Relaxed structures: amorphous SiO2/HfO2 with an oxide layer of 75% Gd and 25% P

Each slab has the added oxide between SiO2 below and HfO2 above. Learned potentials melted, quenched and relaxed it. DFT then relaxed only its middle, for up to 12 steps.

A slab (Gd6Hf24O110P2Si24), relaxed in r2SCAN:
166
Lattice="10.5 0 0 0 10.5 0 0 0 30" pbc="T T F"
O 7.371 4.934 5.511
O 4.651 5.591 5.483
O 2.756 3.813 5.719
O 6.246 7.569 5.698
O 1.428 1.684 5.758
O 9.384 2.866 5.753
O 9.777 0.232 6.022
Si 6.162 5.963 6
O 4.251 1.66 6.185
Si 10.389 1.69 6.327
Si 8.045 3.649 6.339
Si 3.29 5.213 6.302
O 2.093 6.323 6.314
O 6.211 10.37 6.324
Si 2.782 2.344 6.407
O 6.855 2.518 6.363
O 8.3 8.687 6.471
Si 6.706 8.83 6.644
O 0.492 8.458 6.661
Si 5.757 1.38 6.798
Si 9.676 9.382 6.906
Si 1.117 7.121 7.352
O 6.214 5.723 7.606
O 8.59 4.231 7.779
O 3.717 4.89 7.832
O 10.267 6.33 7.838
O 10.495 1.789 7.958
O 2.528 2.356 8.026
O 6.161 8.542 8.14
O 5.701 1.542 8.411
O 9.468 9.701 8.477
O 0.676 4.146 8.643
Si 9.78 4.975 8.605
Si 5.046 5.304 8.637
O 2.06 7.514 8.624
Si 1.121 2.605 8.8
O 4.625 6.68 9.396
O 5.62 4.068 9.462
Si 5.734 7.859 9.562
Si 5.633 2.475 9.746
Si 9.787 9.366 9.999
O 9.33 5.125 10.108
Si 1.716 7.82 10.204
O 0.878 9.209 10.216
O 6.861 6.953 10.328
O 9.196 7.891 10.296
O 4.222 2.152 10.444
O 1.06 2.274 10.369
O 5.192 9.045 10.53
O 6.841 2.223 10.822
O 0.943 6.58 10.95
O 9.1 10.332 11.082
Si 8.072 7.32 11.307
O 2.904 8.112 11.283
Si 10.23 5.577 11.382
Si 4.123 9.17 11.759
O 3.527 0.164 11.88
Si 0.995 2.732 11.95
Si 3.846 1.751 11.961
O 0.396 4.299 12.105
O 8.887 6.183 12.183
O 7.529 8.504 12.261
O 2.56 2.601 12.428
Si 6.845 2.092 12.46
Si 8.365 9.889 12.477
O 7.36 0.574 12.845
O 0.026 1.855 12.831
O 5.202 2.081 12.846
O 4.471 8.617 13.207
O 7.506 3.121 13.484
O 9.441 9.438 13.601
Gd 2.532 7.383 13.716
O 0.156 6.812 13.944
O 2.9 5.283 14.088
Gd 9.137 4.763 14.484
Si 10.307 8.276 14.54
O 1.233 9.088 14.52
Gd 0.25 0.754 14.681
O 5.169 4.595 14.979
O 4.448 0.658 15.128
P 3.917 5.406 15.248
Gd 5.675 2.466 15.292
O 4.187 6.953 15.271
Gd 5.266 9.121 15.504
O 1.824 1.677 15.589
O 7.913 5.845 15.749
O 6.955 0.44 15.856
O 9.568 8.27 15.94
O 10.273 4.057 16.119
O 9.334 1.157 16.245
Hf 3.183 0.931 16.645
O 3.28 4.989 16.558
P 7.936 1.129 16.794
O 7.374 2.596 16.851
O 3.577 9.363 16.878
O 6.756 8.556 17.043
Hf 8.269 7.244 17.094
O 4.236 2.552 17.164
Hf 0.083 4.2 18.009
O 7.984 0.521 18.231
O 9.232 5.7 18.313
O 2.197 0.417 18.407
Hf 3.378 4.003 18.363
Gd 7.266 4.219 18.492
O 1.723 5.362 18.504
O 6.958 6.497 18.582
O 5.216 0.081 18.71
O 1.513 2.904 18.716
O 5.12 4.773 18.818
O 8.741 8.334 18.909
Hf 3.399 9.325 18.891
O 9.262 3.029 19.039
Hf 6.762 9.105 19.075
O 4.879 8.04 19.225
O 1.91 8.213 19.503
O 6.834 2.557 19.934
O 3.67 2.62 19.974
Hf 1.856 1.45 20.052
Hf 8.622 1.447 20.067
Hf 5.461 6.364 20.112
Hf 8.569 6.734 20.14
Hf 5.249 1.421 20.183
Hf 1.73 6.444 20.167
O 10.487 0.701 20.501
O 7.055 0.096 20.621
O 3.506 5.627 20.623
O 3.44 0.091 20.651
O 7.164 5.255 20.678
O 10.42 5.735 20.656
O 6.938 7.875 20.677
O 1.757 1.396 22.277
O 5.252 1.395 22.271
O 8.761 1.398 22.269
O 1.758 6.645 22.273
O 5.255 6.645 22.273
O 8.758 6.648 22.271
O 1.756 4.123 22.467
O 5.253 4.124 22.462
O 8.755 4.126 22.464
O 1.758 9.371 22.465
O 5.254 9.374 22.469
O 8.758 9.377 22.465
Hf 0.005 5.242 22.757
Hf 3.504 5.243 22.758
Hf 7.004 5.243 22.756
Hf 0.009 10.494 22.758
Hf 3.505 10.492 22.762
Hf 7.005 10.491 22.756
Hf 1.755 2.658 23.859
Hf 5.253 2.657 23.852
Hf 8.755 2.656 23.852
Hf 1.756 7.907 23.856
Hf 5.255 7.906 23.857
Hf 8.757 7.909 23.853
O 0.006 1.368 24.228
O 3.506 1.369 24.231
O 7.006 1.367 24.222
O 0.006 6.619 24.225
O 3.505 6.618 24.229
O 7.007 6.618 24.225
O 0.003 3.809 24.282
O 3.505 3.81 24.284
O 7.002 3.807 24.278
O 0.006 9.061 24.283
O 3.504 9.059 24.289
O 7.006 9.059 24.282

A slab (Gd6Hf24O110P2Si24), relaxed in r2SCAN:
166
Lattice="10.5 0 0 0 10.5 0 0 0 30" pbc="T T F"
O 0.847 8.879 5.302
O 0.932 1.259 5.518
O 0.265 6.257 5.629
O 2.784 7.264 5.645
Si 1.23 7.497 6.073
O 1.045 3.868 6.223
Si 0.783 10.255 6.154
O 8.918 4.305 6.291
O 5.348 8.243 6.255
O 4.71 5.647 6.382
Si 10.377 4.962 6.536
Si 4.135 7.156 6.502
Si 1.398 2.364 6.647
O 9.794 10.191 6.75
O 8.168 1.87 6.873
O 2.973 2.084 6.949
O 4.761 0.127 7.039
O 6.418 3.913 7.07
Si 7.937 3.423 7.246
O 2.071 10.156 7.172
Si 5.804 9.42 7.323
O 7.31 9.97 7.255
Si 8.584 0.428 7.497
Si 3.33 0.616 7.578
Si 5.347 4.935 7.698
O 1.03 7.616 7.702
O 0.608 2.029 8.028
O 10.328 5.417 8.098
O 3.703 7.353 8.06
O 4.253 4.157 8.607
O 5.888 6.121 8.72
O 8.192 3.64 8.82
O 5.713 8.797 8.826
Si 0.256 6.779 8.867
O 9.165 0.664 9.019
Si 4.938 7.411 9.117
O 3.46 0.611 9.186
Si 0.023 1.457 9.412
O 9.434 7.496 9.563
O 1.235 6.518 10.132
O 1.093 0.578 10.201
Si 3.972 3.721 10.185
O 10.212 2.745 10.326
Si 8.729 3.341 10.28
O 2.706 2.733 10.367
Si 2.628 1.085 10.496
O 4.582 7.416 10.69
O 7.734 2.224 10.805
O 5.243 2.945 10.801
O 8.737 4.681 11.135
Si 9.034 8.027 11.064
O 7.954 9.205 11.053
O 3.7 5.021 11.154
Si 6.389 2.217 11.657
Si 1.016 6.95 11.684
Si 3.936 6.46 11.817
O 0.055 8.298 11.766
O 3.074 0.448 11.869
O 6.148 0.631 11.897
O 8.449 6.931 12.143
O 2.517 7.247 12.241
Si 7.413 10.169 12.293
Si 9.143 5.485 12.454
O 0.256 5.786 12.521
O 8.717 0.452 12.796
O 6.721 3.056 12.987
O 4.777 6.508 13.197
O 6.856 9.237 13.514
Gd 3.045 9.527 13.477
O 8.672 4.692 13.771
Si 7.502 3.66 14.255
Gd 9.714 9.901 14.34
O 4.519 2.937 14.671
O 1.294 9.455 14.693
Si 4.53 6.761 14.816
O 6.373 4.682 14.94
O 3.268 7.706 14.987
O 4.514 10.23 14.967
O 7.823 2.604 15.384
Hf 6.299 9.337 15.421
O 2.174 1.697 15.454
P 5.05 4.08 15.474
O 4.124 5.317 15.507
O 5.78 7.44 15.589
O 10.191 1.17 15.659
O 8.208 9.772 15.881
Gd 4.205 1.442 16.383
P 0.981 1.605 16.367
Gd 2.062 8.615 16.64
O 5.223 3.527 16.891
O 6.046 0.18 17.03
Gd 8.202 1.233 16.972
O 0.706 2.924 17.098
O 0.883 7.053 17.27
O 1.325 0.452 17.391
O 4.299 1.5 18.755
O 9.603 1.641 18.841
O 7.001 1.773 18.859
O 7.039 5.533 18.902
O 4.535 8.802 18.898
O 7.067 8.793 18.904
O 1.839 8.945 18.908
Hf 0.323 3.583 19.032
O 9.743 5.355 18.954
O 4.464 5.659 18.961
Gd 5.749 3.71 19.08
O 9.868 8.892 19.079
Hf 0.518 7.08 19.178
Hf 5.861 10.489 19.163
Hf 0.625 0.101 19.421
O 1.744 4.873 19.41
Hf 5.89 7.14 19.363
O 1.562 2.101 19.665
Hf 3.283 1.674 20.507
Hf 8.347 1.846 20.497
Hf 8.383 5.37 20.466
Hf 3.255 5.481 20.49
Hf 3.201 8.82 20.45
Hf 8.431 8.833 20.499
O 2.048 7.126 20.579
O 7.282 0.074 20.674
O 7.305 3.608 20.693
O 4.206 3.56 20.83
O 7.255 7.125 20.835
O 2.083 10.498 20.82
O 4.609 0.058 20.91
O 9.836 3.513 20.865
O 9.762 7.071 20.943
O 9.799 0.135 20.989
O 4.576 7.163 20.992
O 3.382 1.843 22.605
O 8.63 1.841 22.601
O 3.377 5.335 22.607
O 8.627 5.335 22.608
O 3.381 8.834 22.608
O 8.629 8.832 22.607
O 0.655 1.838 22.802
O 5.906 1.836 22.797
O 0.653 5.337 22.81
O 5.904 5.335 22.804
O 0.655 8.834 22.805
O 5.905 8.835 22.802
Hf 4.793 0.086 23.09
Hf 10.043 0.086 23.088
Hf 4.789 3.586 23.09
Hf 10.04 3.586 23.094
Hf 4.79 7.084 23.091
Hf 10.04 7.086 23.097
Hf 2.127 1.837 24.189
Hf 7.377 1.837 24.185
Hf 2.126 5.335 24.194
Hf 7.375 5.335 24.192
Hf 2.126 8.834 24.192
Hf 7.375 8.834 24.189
O 0.98 0.087 24.615
O 3.42 0.088 24.56
O 6.23 0.088 24.615
O 8.669 0.088 24.555
O 0.977 3.584 24.621
O 3.418 3.586 24.563
O 6.228 3.585 24.615
O 8.669 3.585 24.565
O 0.977 7.088 24.624
O 3.417 7.085 24.562
O 6.227 7.086 24.617
O 8.667 7.086 24.567
